Relaxed structures: I4/mmm WSi2(001) on F-43m BN(100)

5 cells of WSi2(001) on 8 of BN(100), with [2-10] along [001]; the film is strained by +0.8% and +0.8% in the plane and −0.1% along its normal. The learned potential PET-MAD placed the film on the substrate, for up to three pairs of terminations. DFT then relaxed up to 6 Å on each side of the interface, with the rest of the substrate held and the rest of the film rigid, and the same atoms of each slab alone.

The strained slab of I4/mmm WSi2(001) alone (30 Si and 15 W atoms), relaxed in r2SCAN+rVV10:
45
Lattice="5.1061 5.1061 0 -5.1061 5.1061 0 0 0 24" pbc="T T F"
Si 1.278 1.284 6.926
Si -1.786 2.305 6.926
Si 2.299 4.347 6.926
Si -0.765 5.369 6.926
Si 0.256 8.432 6.925
W 0.256 3.326 8.133
W -2.807 4.347 8.133
W 4.341 5.369 8.133
W 1.278 6.39 8.133
W -1.786 7.411 8.133
Si 1.277 1.284 9.416
Si -1.786 2.305 9.416
Si 2.299 4.347 9.416
Si -0.765 5.369 9.416
Si 0.256 8.432 9.417
Si 0.256 3.326 10.713
Si -2.808 4.347 10.713
Si 4.34 5.369 10.713
Si 1.277 6.39 10.713
Si -1.787 7.411 10.713
W 1.277 1.284 12.001
W -1.787 2.305 12.001
W 2.298 4.348 12.001
W -0.766 5.369 12.001
W 0.255 8.432 12.001
Si 0.257 3.325 13.283
Si -2.807 4.347 13.283
Si 4.342 5.368 13.283
Si 1.278 6.389 13.283
Si -1.785 7.41 13.283
Si 1.28 1.282 14.583
Si -1.783 2.303 14.583
Si 2.302 4.345 14.583
Si -0.762 5.367 14.583
Si 0.259 8.43 14.583
W 0.259 3.325 15.836
W -2.805 4.346 15.836
W 4.343 5.367 15.836
W 1.28 6.389 15.836
W -1.784 7.41 15.836
Si 1.283 1.283 17.091
Si -1.781 2.304 17.091
Si 2.304 4.347 17.091
Si -0.76 5.368 17.091
Si 0.261 8.432 17.091

The interface (64 B, 64 N, 30 Si and 15 W atoms), relaxed in r2SCAN+rVV10:
173
Lattice="5.1061 5.1061 0 -5.1061 5.1061 0 0 0 40.32" pbc="T T F"
N -0.002 3.834 7.047
N -2.555 6.387 7.047
N 2.551 6.387 7.047
N -0.002 8.94 7.047
B -0.996 3.83 8
B 0.99 3.831 8
B -3.549 6.383 8
B -1.563 6.384 8
B 1.557 6.383 8
B 3.543 6.384 8
B -0.996 8.936 8
B 0.99 8.937 8
N -1.277 2.553 8.825
N 1.275 2.553 8.825
N -3.83 5.106 8.825
N -1.278 5.106 8.825
N 1.276 5.106 8.825
N 3.828 5.106 8.825
N -1.277 7.659 8.825
N 1.275 7.659 8.825
B 0 0.021 9.749
B 0 2.533 9.75
B -2.553 2.574 9.749
B 2.553 2.574 9.749
B -2.553 5.086 9.75
B 0 5.127 9.749
B 2.553 5.086 9.75
B 0 7.639 9.75
N -0.001 1.276 10.64
N -2.554 3.829 10.64
N -0.001 3.83 10.63
N 2.553 3.829 10.64
N -2.554 6.383 10.63
N -0.001 6.383 10.64
N 2.553 6.383 10.63
N -0.001 8.936 10.63
B -1.276 1.276 11.54
B 1.276 1.276 11.54
B -3.83 3.83 11.54
B -1.277 3.83 11.54
B 1.277 3.83 11.54
B 3.83 3.83 11.54
B -1.276 6.383 11.54
B 1.276 6.383 11.54
N -1.277 2.553 12.442
N 1.277 2.553 12.442
N -3.83 5.106 12.442
N -1.277 5.106 12.442
N 1.277 5.106 12.442
N 3.83 5.106 12.442
N -1.276 7.659 12.442
N 1.276 7.659 12.442
B 0 0 13.345
B -2.553 2.553 13.345
B 0 2.553 13.345
B 2.553 2.553 13.345
B -2.553 5.106 13.345
B 0 5.106 13.345
B 2.553 5.106 13.345
B 0 7.659 13.345
N 0 1.276 14.247
N -2.553 3.83 14.247
N 0 3.83 14.247
N 2.553 3.83 14.247
N -2.553 6.383 14.247
N 0 6.383 14.247
N 2.553 6.383 14.247
N 0 8.936 14.247
B -1.276 1.276 15.15
B 1.276 1.276 15.15
B -3.83 3.83 15.15
B -1.277 3.83 15.15
B 1.277 3.83 15.15
B 3.83 3.83 15.15
B -1.276 6.383 15.15
B 1.276 6.383 15.15
N -1.277 2.553 16.053
N 1.277 2.553 16.053
N -3.83 5.106 16.053
N -1.277 5.106 16.053
N 1.277 5.106 16.053
N 3.83 5.106 16.053
N -1.276 7.659 16.053
N 1.276 7.659 16.053
B 0 0 16.955
B -2.553 2.553 16.955
B 0 2.553 16.955
B 2.553 2.553 16.955
B -2.553 5.106 16.955
B 0 5.106 16.955
B 2.553 5.106 16.955
B 0 7.659 16.955
N -0.002 3.83 17.836
N 2.553 6.383 17.841
N 0.037 1.274 17.856
N -2.581 3.82 17.856
N 2.578 3.839 17.856
N -2.553 6.382 17.878
N -0.038 6.385 17.855
N 0.001 8.936 17.877
B -1.23 1.294 18.729
B -1.297 3.783 18.718
B 1.295 3.877 18.717
B 1.23 6.365 18.725
B 3.863 3.881 18.794
B -3.788 6.406 18.799
B -1.318 6.36 18.798
B 1.242 8.885 18.795
N -1.265 2.534 19.581
N 1.263 5.126 19.581
N 1.311 2.618 19.666
N -1.314 5.043 19.665
N 3.896 5.172 19.676
N 1.21 7.592 19.674
N -3.801 5.079 19.776
N -1.306 7.687 19.776
B -0.012 2.797 20.526
B 2.515 3.017 20.48
B -2.518 4.643 20.479
B 0.01 4.866 20.526
B 2.553 5.394 20.488
B 2.553 7.369 20.489
B 0.031 0.261 20.617
B -0.032 7.394 20.607
N 0.103 1.511 21.446
N -2.499 3.526 21.407
N 2.497 4.132 21.409
N -0.105 6.156 21.445
Si 0.001 8.952 22.828
Si 0.856 1.774 23.003
Si -2.083 3.052 23.007
Si 2.081 4.624 23.005
Si -0.861 5.898 23.003
W 0 3.838 24.303
W -3.106 4.933 24.315
W 4.02 5.882 24.283
W 1.08 6.903 24.281
W -2.001 7.851 24.315
Si -0.001 8.946 25.498
Si 1 1.807 25.561
Si -2.063 2.849 25.554
Si 2.06 4.829 25.554
Si -1.002 5.87 25.561
Si -0.001 3.839 26.875
Si -3.076 4.865 26.869
Si 4.08 5.874 26.861
Si 1.023 6.91 26.861
Si -2.032 7.918 26.869
W 1.02 1.796 28.153
W -2.044 2.818 28.153
W 2.041 4.86 28.153
W -1.023 5.881 28.153
W -0.001 8.945 28.153
Si 0 3.838 29.435
Si -3.063 4.859 29.435
Si 4.085 5.88 29.435
Si 1.022 6.902 29.435
Si -2.042 7.923 29.435
Si 1.024 1.794 30.734
Si -2.04 2.815 30.734
Si 2.045 4.858 30.734
Si -1.019 5.879 30.734
Si 0.003 8.943 30.734
W 0.002 3.837 31.988
W -3.062 4.859 31.988
W 4.087 5.88 31.988
W 1.023 6.901 31.988
W -2.041 7.922 31.988
Si 1.026 1.796 33.243
Si -2.038 2.817 33.243
Si 2.047 4.859 33.243
Si -1.016 5.881 33.243
Si 0.005 8.944 33.243
